Relaxed surfaces of Sc4TaN5 (P63/mmc)

Miller indices refer to the conventional cell with roughly a = 3.1 Å, c = 26.1 Å. A slab's termination, or an adsorbate's site, needn't be the most stable one. Unless it was free, the lattice is the bulk crystal's, which may come from another functional.

A (10-11) slab (40 N, 32 Sc and 8 Ta atoms), relaxed in r2SCAN with the first 49 atoms held:
80
Lattice="3.1265 0 0 1.5633 26.2677 0 0 0 30.6106" pbc="T T F"
N 3.127 1.864 11.985
Sc 1.563 11.047 12.029
Sc 3.127 21.542 12.209
N 1.563 14.952 12.434
N 3.127 25.43 12.612
N 3.127 9.641 12.791
Ta 1.563 18.84 12.836
Sc 1.563 3.051 13.015
Sc 3.127 13.546 13.195
N 1.563 22.729 13.239
Sc 3.127 0.365 13.644
Sc 1.563 8.269 13.556
N 3.127 17.45 13.6
N 3.127 20.045 13.869
N 3.127 4.269 14.049
N 1.563 12.157 13.959
N 3.127 6.864 14.318
Sc 3.127 23.949 14.273
Sc 1.563 16.045 14.362
N 1.563 1.585 14.678
Sc 3.127 10.768 14.722
Sc 1.563 21.263 14.902
Ta 1.563 5.474 15.081
N 3.127 14.673 15.127
N 1.563 25.151 15.305
N 1.563 9.362 15.484
Ta 3.127 18.561 15.53
Sc 3.127 2.772 15.708
Sc 1.563 13.266 15.888
N 3.127 22.45 15.933
Sc 3.127 7.99 16.249
Sc 1.563 0.086 16.337
N 1.563 17.171 16.293
N 1.563 19.766 16.562
N 1.563 3.99 16.742
N 3.127 11.878 16.652
N 1.563 6.585 17.011
Sc 1.563 23.67 16.967
Sc 3.127 15.766 17.055
N 3.127 1.306 17.371
Sc 1.563 10.489 17.415
Sc 3.127 20.984 17.596
Ta 3.127 5.195 17.774
N 1.563 14.393 17.82
N 3.127 24.872 17.999
N 3.127 9.083 18.177
Sc 1.563 2.493 18.401
Sc 3.127 12.987 18.582
N 1.563 22.17 18.626
Ta 1.563 19.296 7.783
N 3.127 17.923 8.271
N 3.127 20.544 8.52
Sc 3.127 24.665 9
Sc 1.563 16.545 9.057
Sc 1.563 21.786 9.455
N 3.127 15.206 9.761
N 1.563 25.733 9.894
Ta 3.127 19.092 10.221
N 3.127 23.083 10.428
Sc 1.563 13.825 10.536
N 1.563 17.698 10.929
Sc 1.563 0.677 11.026
N 1.563 20.346 11.176
N 3.127 12.443 11.268
Sc 1.563 24.213 11.597
Sc 3.127 16.311 11.699
Sc 1.563 7.72 18.914
Sc 1.563 25.977 18.992
N 1.563 11.58 19.345
N 3.127 3.697 19.422
N 3.127 6.333 19.683
N 1.563 1.039 20.071
Sc 3.127 10.202 20.077
Ta 1.563 4.926 20.385
N 1.563 8.803 20.857
Sc 3.127 2.149 21.006
Sc 3.127 7.462 21.548
N 1.563 3.43 22.07
N 1.563 6.049 22.348
Ta 3.127 4.674 22.81

A (10-12) slab (40 N, 32 Sc and 8 Ta atoms), relaxed in r2SCAN:
80
Lattice="3.1265 0 0 0 26.683 0 0 0 29.0404" pbc="T T F"
Ta 1.563 18.834 7.784
N 0 17.423 8.118
Sc 1.563 15.964 8.747
N 0 19.987 8.658
N 0 14.566 9.295
Sc 0 24.03 9.515
Sc 1.563 21.088 9.765
Sc 1.563 13.108 9.919
Ta 0 18.369 10.192
N 0 1.321 10.446
N 1.563 24.908 10.424
N 0 11.674 10.52
N 1.563 16.912 10.741
N 0 22.303 10.756
Sc 1.563 2.255 11.246
Sc 1.563 10.232 11.155
Sc 0 15.452 11.345
N 1.563 19.514 11.286
Sc 0 26.335 11.47
N 0 8.789 11.789
N 1.563 14.006 11.905
Sc 1.563 23.41 12.079
Sc 1.563 7.375 12.447
Sc 0 12.562 12.548
Sc 0 20.635 12.465
N 0 3.37 12.656
N 1.563 0.563 12.824
Ta 1.563 17.848 12.774
N 0 5.941 13.105
N 1.563 11.123 13.161
N 0 24.45 13.182
N 0 16.379 13.356
N 1.563 21.721 13.523
Ta 1.563 4.427 13.658
Sc 0 9.692 13.806
Sc 0 1.634 13.91
N 0 18.962 13.91
Sc 1.563 14.934 13.973
Sc 1.563 25.584 14.256
N 1.563 8.25 14.436
N 0 13.487 14.604
Sc 0 22.836 14.785
N 1.563 2.776 15.131
Sc 0 6.804 15.067
Sc 1.563 20.103 15.131
Sc 1.563 12.045 15.234
Ta 0 17.31 15.382
N 0 0.017 15.517
N 1.563 5.359 15.684
N 0 10.614 15.879
N 1.563 15.796 15.936
N 1.563 23.97 15.858
N 0 21.174 16.217
Ta 0 3.889 16.266
N 1.563 18.367 16.384
Sc 1.563 9.175 16.493
Sc 1.563 1.102 16.575
Sc 0 14.362 16.594
Sc 0 25.01 16.961
N 0 7.732 17.135
N 1.563 12.948 17.251
Sc 1.563 22.086 17.57
Sc 1.563 6.285 17.695
N 0 2.224 17.754
Sc 0 19.482 17.795
Sc 0 11.505 17.885
N 0 4.825 18.3
N 1.563 26.118 18.284
N 1.563 10.064 18.521
N 1.563 20.416 18.594
N 0 23.512 18.617
Ta 1.563 3.368 18.849
Sc 0 8.629 19.121
Sc 0 0.649 19.275
Sc 1.563 24.39 19.526
N 1.563 7.172 19.746
Sc 0 5.773 20.294
N 1.563 1.75 20.383
N 1.563 4.314 20.923
Ta 0 2.904 21.257

A (10-17) slab (50 N, 40 Sc and 10 Ta atoms), relaxed in r2SCAN with the first 31 atoms held:
100
Lattice="3.1265 0 0 1.5633 32.2785 0 0 0 25.7549" pbc="T T F"
N 3.127 20.106 10.885
Ta 1.563 21.691 10.92
N 3.127 26.446 11.024
Sc 1.563 31.213 11.137
N 1.563 3.701 11.25
Sc 3.127 24.345 11.73
N 1.563 29.099 11.833
Sc 1.563 1.574 11.937
N 3.127 22.217 12.417
Sc 1.563 26.984 12.53
N 3.127 31.751 12.643
Ta 3.127 4.227 12.747
N 1.563 5.813 12.782
Sc 3.127 7.41 12.826
N 1.563 8.982 12.85
Sc 3.127 10.58 12.895
N 1.563 12.164 12.929
Sc 3.127 13.749 12.964
N 1.563 15.347 13.008
Sc 3.127 16.919 13.033
N 1.563 18.516 13.077
Ta 3.127 20.102 13.112
N 1.563 24.856 13.216
Sc 3.127 29.623 13.329
N 3.127 2.111 13.442
Sc 1.563 22.755 13.922
N 3.127 27.509 14.025
Sc 1.563 32.263 14.129
N 1.563 20.627 14.608
Sc 3.127 25.394 14.721
N 1.563 30.162 14.835
N 1.563 32.031 7.589
Sc 1.563 4.719 7.77
N 3.127 24.959 8.188
N 1.563 2.874 8.318
Sc 1.563 30.167 8.268
N 1.563 8.926 8.432
Sc 3.127 10.633 8.476
N 1.563 12.192 8.463
Sc 3.127 13.807 8.509
N 1.563 15.398 8.535
Sc 1.563 0.552 8.603
Ta 3.127 7.454 8.574
Sc 3.127 16.983 8.582
N 1.563 18.577 8.617
N 1.563 21.738 8.635
Sc 3.127 20.137 8.682
Ta 3.127 23.264 8.903
N 1.563 28.101 8.926
N 3.127 5.29 9.117
Sc 1.563 26.055 9.254
N 3.127 30.66 9.637
Sc 3.127 3.038 9.695
N 1.563 23.753 10.295
Sc 3.127 28.531 10.287
N 3.127 1.089 10.502
Ta 1.563 5.787 10.598
N 3.127 7.422 10.628
N 3.127 10.594 10.636
Sc 1.563 9.036 10.679
Sc 1.563 12.198 10.681
N 3.127 13.779 10.695
Sc 1.563 15.362 10.736
N 3.127 16.955 10.775
Sc 1.563 18.527 10.824
Ta 1.563 2.703 14.882
N 3.127 4.253 14.992
Sc 1.563 5.817 15.02
N 3.127 7.397 15.093
Sc 1.563 8.968 15.121
N 3.127 10.568 15.167
Sc 1.563 12.129 15.182
N 3.127 13.753 15.228
Sc 1.563 15.289 15.191
N 3.127 16.928 15.245
Ta 1.563 18.544 15.263
N 3.127 23.275 15.528
Sc 1.563 28.152 15.512
N 1.563 0.6 15.559
Sc 3.127 21.139 16.116
N 1.563 25.831 16.424
Sc 3.127 30.648 16.592
N 3.127 19.057 16.766
Ta 3.127 1.119 16.933
Sc 1.563 23.59 16.938
N 3.127 28.446 16.939
N 1.563 2.61 17.223
Sc 3.127 4.22 17.174
N 1.563 5.771 17.251
Sc 3.127 7.358 17.278
N 1.563 8.949 17.33
Ta 3.127 16.899 17.312
Sc 3.127 10.528 17.354
N 1.563 12.149 17.4
Sc 3.127 13.705 17.392
N 1.563 15.401 17.435
N 1.563 21.539 17.504
Sc 3.127 26.637 17.601
N 1.563 31.667 17.64
Sc 1.563 19.576 18.106

A (10-13) slab (40 N, 32 Sc and 8 Ta atoms), relaxed in r2SCAN with the first 32 atoms held:
80
Lattice="3.1265 0 0 1.5633 27.3613 0 0 0 27.5682" pbc="T T F"
N 3.127 12.3 11.632
N 1.563 4 11.887
Sc 1.563 10.771 12.102
Ta 3.127 2.486 12.361
Sc 3.127 27.075 12.445
Sc 1.563 24.318 12.533
N 3.127 9.259 12.577
Sc 3.127 21.562 12.621
Sc 1.563 18.805 12.709
Ta 3.127 16.033 12.792
Sc 1.563 7.748 13.052
N 1.563 14.519 13.267
N 3.127 6.219 13.522
N 3.127 0.705 13.698
Sc 3.127 12.992 13.737
N 3.127 25.311 13.786
N 1.563 22.538 13.87
Sc 1.563 4.723 14.002
N 1.563 17.011 14.042
N 3.127 19.766 13.953
N 1.563 11.496 14.217
N 3.127 3.196 14.472
Sc 3.127 9.967 14.687
Ta 1.563 1.682 14.947
Sc 1.563 26.271 15.03
Sc 3.127 23.514 15.118
N 1.563 8.456 15.163
Sc 1.563 20.759 15.207
Sc 3.127 18.002 15.295
Ta 1.563 15.229 15.378
Sc 3.127 6.944 15.638
N 3.127 13.715 15.853
Sc 1.563 20.214 7.532
Sc 3.127 23.209 7.549
Ta 3.127 17.504 7.92
N 1.563 16.064 8.088
N 1.563 23.98 8.545
Sc 3.127 14.558 8.621
N 3.127 21.33 8.584
N 3.127 27.046 8.907
N 1.563 18.564 8.958
N 1.563 13.089 9.051
Sc 3.127 11.589 9.543
Sc 3.127 0.528 9.801
Sc 3.127 25.302 9.801
N 1.563 10.083 10.004
Sc 3.127 19.611 10.14
Sc 1.563 22.386 10.056
Ta 1.563 16.796 10.278
Sc 3.127 8.581 10.484
N 3.127 15.281 10.688
N 1.563 7.052 10.954
Sc 1.563 13.782 11.165
N 1.563 26.096 11.217
N 1.563 1.518 11.296
N 1.563 20.574 11.319
N 3.127 23.3 11.254
Sc 3.127 5.56 11.437
N 3.127 17.788 11.496
N 1.563 5.444 16.134
N 3.127 16.084 16.218
N 1.563 19.026 16.17
Sc 1.563 12.187 16.306
N 3.127 27.268 16.283
N 3.127 21.926 16.548
N 1.563 24.486 16.517
Sc 3.127 3.954 16.569
N 3.127 10.653 16.787
N 1.563 2.447 17.048
Sc 1.563 9.163 17.252
Ta 3.127 0.949 17.473
Sc 1.563 22.604 17.587
N 3.127 7.639 17.739
Sc 3.127 25.561 17.657
Sc 1.563 6.171 18.201
N 3.127 4.652 18.689
N 1.563 26.562 18.86
Sc 1.563 3.22 19.116
N 3.127 1.709 19.618
Ta 1.563 0.274 19.829
